Relaxed crystal structures

GdAuSb (P63/mmc), relaxed in r2SCAN:
{"group": "P6_3/mmc", "cell": {"a": 4.559, "c": 16.668}, "sites": [["Gd", "2a", 0, 0, 0], ["Gd", "2b", 0, 0, 0.25], ["Au", "4f", "1/3", "2/3", 0.1639], ["Sb", "4f", "2/3", "1/3", 0.1074]]}

GdAuBi (F-43m), relaxed in r2SCAN:
{"group": "F-43m", "cell": {"a": 6.943}, "sites": [["Gd", "4a", 0, 0, 0], ["Bi", "4b", 0.5, 0.5, 0.5], ["Au", "4c", 0.25, 0.25, 0.25]]}

GdAuPb (F-43m), relaxed in r2SCAN:
{"group": "F-43m", "cell": {"a": 6.841}, "sites": [["Gd", "4a", 0, 0, 0], ["Pb", "4b", 0.5, 0.5, 0.5], ["Au", "4c", 0.25, 0.25, 0.25]]}

GdAgSn2 (P4/mmm), relaxed in r2SCAN:
{"group": "P4/mmm", "cell": {"a": 4.64, "c": 4.411}, "sites": [["Gd", "1a", 0, 0, 0], ["Ag", "1c", 0.5, 0.5, 0], ["Sn", "2e", 0, 0.5, 0.5]]}

Gd4IrAu3 (Im-3m), relaxed in r2SCAN:
{"group": "Im-3m", "cell": {"a": 7.144}, "sites": [["Gd", "8c", 0.25, 0.25, 0.25], ["Ir", "2a", 0, 0, 0], ["Au", "6b", 0, 0.5, 0.5]]}

GdMnAu2 (Fm-3m), relaxed in r2SCAN:
{"group": "Fm-3m", "cell": {"a": 6.896}, "sites": [["Gd", "4a", 0, 0, 0], ["Mn", "4b", 0.5, 0.5, 0.5], ["Au", "8c", 0.25, 0.25, 0.25]]}

GdMnAu2 (R-3m), relaxed in r2SCAN:
{"group": "R-3m", "cell": {"a": 4.59, "c": 13.807}, "sites": [["Gd", "3a", 0, 0, 0], ["Mn", "3b", 0, 0, 0.5], ["Au", "6c", 0, 0, 0.2189]]}

Gd2MnAu2 (Immm), relaxed in r2SCAN:
{"group": "Immm", "cell": {"a": 4.254, "b": 6.233, "c": 8.73}, "sites": [["Mn", "2a", 0, 0, 0], ["Gd", "4j", 0.5, 0, 0.2933], ["Au", "4h", 0, 0.2304, 0.5]]}

Gd3Au4Bi4 (P-43m), relaxed in r2SCAN:
{"group": "P-43m", "cell": {"a": 6.797}, "sites": [["Gd", "3c", 0, 0.5, 0.5], ["Bi", "1b", 0.5, 0.5, 0.5], ["Bi", "3d", 0.5, 0, 0], ["Au", "4e", 0.2356, 0.2356, 0.2356]]}

Gd2Au3Bi3 (Imm2), relaxed in r2SCAN:
{"group": "Imm2", "cell": {"a": 4.787, "b": 14.419, "c": 6.786}, "sites": [["Gd", "4d", 0, 0.3334, 0], ["Bi", "2a", 0, 0, 0.4965], ["Bi", "4d", 0, 0.3419, 0.5], ["Au", "4d", 0, 0.1675, 0.2493], ["Au", "2b", 0, 0.5, 0.2448]]}

Gd3Pd2Au7 (P4/mmm), relaxed in r2SCAN:
{"group": "P4/mmm", "cell": {"a": 4.294, "c": 12.916}, "sites": [["Gd", "1a", 0, 0, 0], ["Gd", "2g", 0, 0, 0.3355], ["Au", "1c", 0.5, 0.5, 0], ["Pd", "2h", 0.5, 0.5, 0.3393], ["Au", "4i", 0, 0.5, 0.1724], ["Au", "2e", 0, 0.5, 0.5]]}

Sc3Pd2Au7 (P4/mmm), no spin, relaxed in r2SCAN:
{"group": "P4/mmm", "cell": {"a": 4.123, "c": 12.445}, "sites": [["Sc", "1a", 0, 0, 0], ["Sc", "2g", 0, 0, 0.3359], ["Au", "1c", 0.5, 0.5, 0], ["Pd", "2h", 0.5, 0.5, 0.3378], ["Au", "4i", 0, 0.5, 0.1725], ["Au", "2e", 0, 0.5, 0.5]]}

Gd2In (P63/mmc), relaxed in r2SCAN:
{"group": "P6_3/mmc", "cell": {"a": 5.438, "c": 6.762}, "sites": [["Gd", "2a", 0, 0, 0], ["Gd", "2d", "1/3", "2/3", 0.75], ["In", "2c", "1/3", "2/3", 0.25]]}
